Relaxed point defects in SrSiO3 (Pm-3m)

Each is one defect in a periodic cell, named by the atoms that it adds and removes. Nearby atoms may have rearranged, and its site needn't be the most stable one. Unless it was free, the lattice is the bulk crystal's, which may come from another functional.

Nb in place of one Si atom (NbO48Si15Sr16, charge +1), loosely relaxed in r2SCAN:
80
Lattice="7.3156 7.3156 0 7.3156 0 -7.3156 0 7.3156 -7.3156" pbc="T T T"
Nb 9.149 9.145 -12.802
Si 12.802 12.8 -12.803
Sr 7.309 3.662 -10.966
Sr 3.666 7.311 -10.967
O 12.799 12.798 -10.968
Sr 7.273 7.273 -10.93
Sr 11.004 11.003 -10.943
O 9.142 9.142 -10.833
O 5.484 3.662 -9.146
O 3.663 5.483 -9.146
Si 5.486 5.486 -9.144
O 7.309 5.483 -9.145
Si 9.142 5.484 -9.145
O 5.483 7.309 -9.143
O 9.146 7.306 -9.134
Si 5.486 9.143 -9.146
O 7.308 9.142 -9.133
Si 9.144 9.142 -9.072
O 10.979 9.143 -9.133
Si 12.801 9.142 -9.146
O 9.146 10.978 -9.132
Si 9.142 12.8 -9.144
Sr 7.277 3.698 -7.354
Sr 3.69 7.276 -7.353
Sr 3.665 3.662 -7.32
O 5.483 5.485 -7.321
O 9.146 5.497 -7.323
Sr 7.305 7.302 -7.329
Sr 10.985 7.307 -7.324
O 5.497 9.142 -7.324
O 9.143 9.14 -7.302
O 12.793 9.143 -7.324
Sr 7.308 10.981 -7.326
O 9.145 12.788 -7.323
Si 5.413 1.827 -5.488
O 7.176 1.825 -5.489
O 5.477 3.662 -5.487
O 9.142 3.796 -5.486
Si 1.829 5.41 -5.488
O 3.665 5.475 -5.485
Si 5.487 5.484 -5.487
O 7.309 5.498 -5.487
O 10.98 5.498 -5.487
Si 9.144 5.557 -5.486
O 1.827 7.174 -5.488
O 5.498 7.307 -5.488
O 9.143 7.327 -5.489
O 12.793 7.307 -5.488
O 3.8 9.139 -5.489
Si 5.562 9.143 -5.488
O 7.331 9.14 -5.489
Si 9.146 9.143 -5.487
O 10.959 9.141 -5.489
O 5.499 10.978 -5.487
O 9.143 10.957 -5.488
O 7.308 12.79 -5.486
O 5.478 1.828 -3.652
Sr 3.664 3.658 -3.655
O 1.83 5.475 -3.651
O 5.484 5.485 -3.652
O 9.146 5.499 -3.651
O 5.498 9.143 -3.652
O 9.143 9.141 -3.674
Sr 7.281 3.695 -3.619
Sr 3.696 7.28 -3.62
Sr 7.306 7.306 -3.646
Si 1.828 1.825 -1.904
O 3.664 1.828 -1.838
O 1.83 3.661 -1.839
O 5.483 3.662 -1.829
O 3.662 5.483 -1.83
Si 5.486 5.486 -1.829
O 7.308 5.484 -1.83
O 5.484 7.308 -1.83
O 9.145 7.306 -1.842
O 7.308 9.144 -1.839
O 1.827 1.824 -0.142
Sr 3.694 3.693 -0.033
O 5.485 5.484 -0.006
Sr 7.278 7.272 -0.043

Nb in place of one Si atom (NbO48Si15Sr16, charge -1, atomic moments summing to 1.8 μB), loosely relaxed in r2SCAN:
80
Lattice="7.3156 7.3156 0 7.3156 0 -7.3156 0 7.3156 -7.3156" pbc="T T T"
Nb 9.144 9.141 -12.804
Si 12.802 12.8 -12.803
Sr 7.298 3.669 -10.955
O 5.493 5.486 -10.961
Sr 3.679 7.298 -10.955
Sr 7.319 7.304 -10.98
Sr 10.98 10.997 -10.962
O 9.144 9.169 -10.761
O 5.493 3.663 -9.143
O 3.677 5.485 -9.144
Si 5.494 5.485 -9.145
O 7.308 5.485 -9.145
Si 9.144 5.484 -9.145
O 5.493 7.306 -9.146
O 9.144 7.297 -9.127
Si 5.486 9.142 -9.145
O 7.295 9.145 -9.12
Si 9.144 9.149 -9.087
O 10.992 9.145 -9.12
Si 12.802 9.143 -9.145
O 9.144 10.997 -9.118
Si 9.144 12.8 -9.145
Sr 3.679 3.67 -7.336
Sr 7.32 3.664 -7.311
Sr 10.968 3.664 -7.312
O 5.493 5.483 -7.328
O 9.144 5.523 -7.34
Sr 3.663 7.29 -7.326
Sr 7.299 7.301 -7.333
Sr 10.989 7.301 -7.334
O 5.509 9.141 -7.335
O 9.144 9.143 -7.305
O 12.779 9.14 -7.335
Sr 7.293 10.985 -7.336
O 9.144 12.755 -7.349
Sr 7.309 14.605 -7.326
Si 5.429 1.826 -5.487
O 7.107 1.826 -5.487
O 5.466 3.675 -5.486
O 9.144 3.903 -5.464
Si 1.828 5.415 -5.493
O 3.685 5.442 -5.491
Si 5.486 5.485 -5.487
O 7.287 5.526 -5.484
O 11.001 5.526 -5.485
Si 9.144 5.554 -5.481
O 1.828 7.066 -5.51
O 5.507 7.294 -5.489
O 9.144 7.329 -5.486
O 12.781 7.294 -5.489
O 3.865 9.143 -5.487
Si 5.543 9.142 -5.487
O 7.326 9.143 -5.487
Si 9.144 9.142 -5.488
O 10.962 9.142 -5.487
O 5.507 10.991 -5.486
O 9.144 10.955 -5.489
O 7.287 12.757 -5.491
Sr 3.653 7.304 -3.665
O 9.144 9.142 -3.67
O 5.464 1.828 -3.64
Sr 3.674 3.669 -3.64
Sr 7.308 3.681 -3.648
O 1.828 5.446 -3.634
O 5.479 5.486 -3.646
O 9.144 5.529 -3.625
Sr 7.293 7.298 -3.64
O 5.509 9.144 -3.64
Si 1.828 1.82 -1.887
O 3.677 1.823 -1.855
O 9.144 7.287 -1.857
O 7.295 9.138 -1.855
O 1.828 3.671 -1.848
O 5.479 3.663 -1.828
O 3.664 5.485 -1.829
Si 5.479 5.484 -1.83
O 7.295 5.485 -1.829
O 5.479 7.306 -1.831
O 1.828 1.8 -0.213
O 5.479 5.483 -0.013

Nb in place of one Si atom (NbO48Si15Sr16, atomic moments summing to 0.9 μB), relaxed in r2SCAN:
80
Lattice="7.3156 7.3156 0 7.3156 0 -7.3156 0 7.3156 -7.3156" pbc="T T T"
Nb 9.139 9.141 -12.804
Si 12.797 12.798 -12.803
Sr 7.3 3.663 -10.961
O 5.484 5.483 -10.961
Sr 3.664 7.301 -10.96
Sr 7.28 7.284 -10.964
Sr 11 11.002 -10.96
O 9.139 9.15 -10.831
O 9.139 3.658 -9.147
Si 5.484 5.483 -9.146
O 7.306 5.482 -9.146
Si 9.139 5.482 -9.146
O 5.483 7.305 -9.146
O 9.139 7.306 -9.145
O 3.658 9.139 -9.149
Si 5.481 9.14 -9.146
O 7.303 9.142 -9.142
Si 9.139 9.142 -9.089
O 10.974 9.141 -9.142
Si 12.797 9.14 -9.145
O 14.619 9.139 -9.149
O 9.139 10.977 -9.141
O 12.799 10.976 -9.145
Si 9.139 12.798 -9.145
O 10.976 12.797 -9.146
Sr 7.282 3.68 -7.326
O 5.484 5.482 -7.33
O 9.139 5.51 -7.334
Sr 3.684 7.278 -7.332
Sr 7.301 7.301 -7.331
Sr 10.977 7.301 -7.33
O 5.51 9.14 -7.337
O 9.139 9.14 -7.308
O 12.768 9.139 -7.337
Sr 7.3 10.98 -7.331
Sr 10.978 10.98 -7.33
O 9.139 12.769 -7.337
Si 5.416 1.824 -5.488
O 7.112 1.824 -5.488
O 5.455 3.673 -5.488
O 9.139 3.849 -5.479
Si 1.823 5.418 -5.491
O 3.671 5.457 -5.489
Si 5.481 5.482 -5.488
O 7.291 5.509 -5.487
Si 9.139 5.546 -5.485
O 10.987 5.508 -5.487
O 1.823 7.116 -5.496
O 5.508 7.291 -5.489
O 9.139 7.324 -5.487
O 12.771 7.291 -5.489
O 3.85 9.14 -5.488
Si 5.546 9.14 -5.488
O 7.323 9.14 -5.488
Si 9.139 9.14 -5.488
O 10.955 9.14 -5.488
O 5.508 10.989 -5.488
O 9.139 10.956 -5.488
O 7.291 12.773 -5.489
O 9.139 9.14 -3.668
O 5.452 1.825 -3.639
Sr 3.662 3.663 -3.647
Sr 7.278 3.686 -3.644
O 1.823 5.455 -3.642
O 5.479 5.483 -3.646
O 9.139 5.512 -3.639
Sr 3.682 7.284 -3.649
Sr 7.299 7.301 -3.644
O 5.51 9.141 -3.639
Si 1.823 1.822 -1.886
O 5.478 3.66 -1.829
O 3.656 5.482 -1.83
Si 5.479 5.483 -1.83
O 7.302 5.482 -1.83
O 5.478 7.305 -1.831
O 9.139 7.303 -1.836
O 1.823 1.814 -0.145
Sr 3.681 3.681 -0.01
O 5.479 5.481 -0.015
Sr 7.278 7.279 -0.017
